Relaxed crystal structures

Ni3Ge2 (Pnma), relaxed in r2SCAN:
{"group": "Pnma", "cell": {"a": 6.616, "b": 4.932, "c": 7.658}, "sites": [["Ni", "8d", 0.2472, -0.0004, 0.1204], ["Ni", "4c", 0.9098, 0.25, 0.1316], ["Ge", "4c", 0.5606, 0.25, 0.0941], ["Ge", "4c", 0.5933, 0.25, 0.6368]]}

Ni7Zn3 (Cmmm), relaxed in r2SCAN:
{"group": "Cmmm", "cell": {"a": 3.605, "b": 17.862, "c": 3.455}, "sites": [["Zn", "2a", 0, 0, 0], ["Zn", "4i", 0, 0.1966, 0], ["Ni", "4i", 0, 0.4012, 0], ["Ni", "2c", 0.5, 0, 0.5], ["Ni", "4j", 0, 0.0989, 0.5], ["Ni", "4j", 0, 0.3008, 0.5]]}

Ni13Cu2Ge5 (P4/m), relaxed in r2SCAN:
{"group": "P4/m", "cell": {"a": 7.905, "c": 3.572}, "sites": [["Ge", "1a", 0, 0, 0], ["Ge", "4j", 0.2079, 0.3928, 0], ["Ni", "1c", 0.5, 0.5, 0], ["Ni", "4j", 0.303, 0.0963, 0], ["Cu", "2f", 0, 0.5, 0.5], ["Ni", "4k", 0.1989, 0.8968, 0.5], ["Ni", "4k", 0.4045, 0.2982, 0.5]]}

CoNi2GeAs (Pnma), relaxed in r2SCAN:
{"group": "Pnma", "cell": {"a": 6.561, "b": 4.988, "c": 7.715}, "sites": [["Ni", "8d", 0.2597, -0.0009, 0.1138], ["Co", "4c", 0.9121, 0.25, 0.1308], ["As", "4c", 0.5685, 0.25, 0.1057], ["Ge", "4c", 0.5884, 0.25, 0.6372]]}

Ni6ZnSnN2 (P4/mmm), relaxed in r2SCAN:
{"group": "P4/mmm", "cell": {"a": 3.796, "c": 7.569}, "sites": [["Sn", "1a", 0, 0, 0], ["Zn", "1b", 0, 0, 0.5], ["Ni", "1c", 0.5, 0.5, 0], ["Ni", "1d", 0.5, 0.5, 0.5], ["Ni", "4i", 0, 0.5, 0.253], ["N", "2h", 0.5, 0.5, 0.2563]]}

Ni9Zn2SbN3 (P4/mmm), relaxed in r2SCAN:
{"group": "P4/mmm", "cell": {"a": 3.785, "c": 11.354}, "sites": [["Sb", "1a", 0, 0, 0], ["Ni", "1c", 0.5, 0.5, 0], ["Ni", "4i", 0, 0.5, 0.1784], ["N", "2h", 0.5, 0.5, 0.1732], ["Zn", "2g", 0, 0, 0.3407], ["Ni", "2h", 0.5, 0.5, 0.3375], ["Ni", "2e", 0, 0.5, 0.5], ["N", "1d", 0.5, 0.5, 0.5]]}

Ni3Sn2 (Pnma), relaxed in HSE06:
{"group": "Pnma", "cell": {"a": 7.091, "b": 5.204, "c": 8.087}, "sites": [["Ni", "8d", 0.2366, 0.0032, 0.1239], ["Ni", "4c", 0.9038, 0.25, 0.1255], ["Sn", "4c", 0.5586, 0.25, 0.0983], ["Sn", "4c", 0.5979, 0.25, 0.6397]]}

Ni3GaSb (Pnma), relaxed in HSE06:
{"group": "Pnma", "cell": {"a": 6.834, "b": 5.101, "c": 7.953}, "sites": [["Ni", "8d", 0.2459, 0.001, 0.1158], ["Ni", "4c", 0.8958, 0.25, 0.1344], ["Ga", "4c", 0.5549, 0.25, 0.0966], ["Sb", "4c", 0.5967, 0.25, 0.6388]]}

Ni3PbSn (Pnma), relaxed in r2SCAN:
{"group": "Pnma", "cell": {"a": 7.14, "b": 5.266, "c": 8.252}, "sites": [["Ni", "8d", 0.2409, 0.0087, 0.1192], ["Ni", "4c", 0.908, 0.25, 0.1315], ["Sn", "4c", 0.562, 0.25, 0.0954], ["Pb", "4c", 0.5941, 0.25, 0.6443]]}

Ni3InBi (Pnma), relaxed in HSE06:
{"group": "Pnma", "cell": {"a": 7.243, "b": 5.233, "c": 8.228}, "sites": [["Ni", "8d", 0.2366, 0.0057, 0.1239], ["Ni", "4c", 0.9035, 0.25, 0.127], ["In", "4c", 0.558, 0.25, 0.0959], ["Bi", "4c", 0.5989, 0.25, 0.6393]]}

Ni21Cd2In4SbN7 (P4/mmm), relaxed in r2SCAN:
{"group": "P4/mmm", "cell": {"a": 3.841, "c": 26.881}, "sites": [["Sb", "1a", 0, 0, 0], ["Ni", "1c", 0.5, 0.5, 0], ["Ni", "4i", 0, 0.5, 0.0735], ["N", "2h", 0.5, 0.5, 0.0732], ["In", "2g", 0, 0, 0.1455], ["Ni", "2h", 0.5, 0.5, 0.1446], ["Ni", "4i", 0, 0.5, 0.2148], ["N", "2h", 0.5, 0.5, 0.2168], ["Cd", "2g", 0, 0, 0.2868], ["Ni", "2h", 0.5, 0.5, 0.2869], ["Ni", "4i", 0, 0.5, 0.3589], ["N", "2h", 0.5, 0.5, 0.3569], ["In", "2g", 0, 0, 0.4286], ["Ni", "2h", 0.5, 0.5, 0.4289], ["Ni", "2e", 0, 0.5, 0.5], ["N", "1d", 0.5, 0.5, 0.5]]}

Ni3GaN (Pm-3m), relaxed in HSE06:
{"group": "Pm-3m", "cell": {"a": 3.738}, "sites": [["Ga", "1a", 0, 0, 0], ["N", "1b", 0.5, 0.5, 0.5], ["Ni", "3c", 0, 0.5, 0.5]]}

Ni6GaGe2Sb (Pmc21), relaxed in r2SCAN:
{"group": "Pmc2_1", "cell": {"a": 5.045, "b": 7.856, "c": 6.645}, "sites": [["Ni", "4c", 0.7532, 0.8558, 0.249], ["Ni", "2a", 0, 0.8894, 0.9036], ["Ge", "2a", 0, 0.8341, 0.5544], ["Sb", "2b", 0.5, 0.8896, 0.9043], ["Ni", "4c", 0.7509, 0.6318, 0.747], ["Ni", "2b", 0.5, 0.6113, 0.0897], ["Ge", "2b", 0.5, 0.6466, 0.4333], ["Ga", "2a", 0, 0.6082, 0.087]]}

Ni6GaGe2Sb (P3m1), relaxed in r2SCAN:
{"group": "P3m1", "cell": {"a": 3.931, "c": 9.947}, "sites": [["Ga", "1b", "1/3", "2/3", 0], ["Ni", "1c", "2/3", "1/3", 0.0076], ["Ni", "1a", 0, 0, 0.1361], ["Sb", "1c", "2/3", "1/3", 0.2625], ["Ni", "1a", 0, 0, 0.393], ["Ge", "1b", "1/3", "2/3", 0.5314], ["Ni", "1c", "2/3", "1/3", 0.5227], ["Ni", "1a", 0, 0, 0.6441], ["Ge", "1c", "2/3", "1/3", 0.7682], ["Ni", "1a", 0, 0, 0.885]]}

Ni6GaGe2Sb (Cmcm), relaxed in r2SCAN:
{"group": "Cmcm", "cell": {"a": 12.473, "b": 11.295, "c": 7.321}, "sites": [["Ni", "4a", 0, 0, 0], ["Ni", "4c", 0, 0.3739, 0.25], ["Ni", "8f", 0, 0.2301, 0.5674], ["Ni", "8g", 0.1891, 0.4913, 0.25], ["Ni", "8g", 0.1959, 0.7396, 0.25], ["Ni", "16h", 0.1754, 0.1136, 0.0612], ["Sb", "4c", 0, 0.1506, 0.25], ["Sb", "4c", 0, 0.5881, 0.25], ["Ga", "8g", 0.1184, 0.9306, 0.25], ["Ge", "16h", 0.1568, 0.333, 0.0482]]}

Ni6GaGe2Sb (P21/c), relaxed in r2SCAN:
{"group": "P2_1/n", "cell": {"a": 10.086, "b": 7.86, "c": 6.64, "beta": 89.98}, "sites": [["Ni", "4e", 0.0024, 0.1065, 0.252], ["Ni", "4e", 0.2498, 0.1105, 0.2561], ["Ni", "4e", 0.4996, 0.1164, 0.2525], ["Ni", "4e", 0.7491, 0.1129, 0.2456], ["Ni", "4e", 0.1195, 0.1349, 0.9142], ["Ni", "4e", 0.6298, 0.1417, 0.9018], ["Ge", "4e", 0.1265, 0.0973, 0.5649], ["Ge", "4e", 0.624, 0.094, 0.5578], ["Sb", "4e", 0.3742, 0.1424, 0.9114], ["Ga", "4e", 0.8755, 0.1409, 0.906]]}
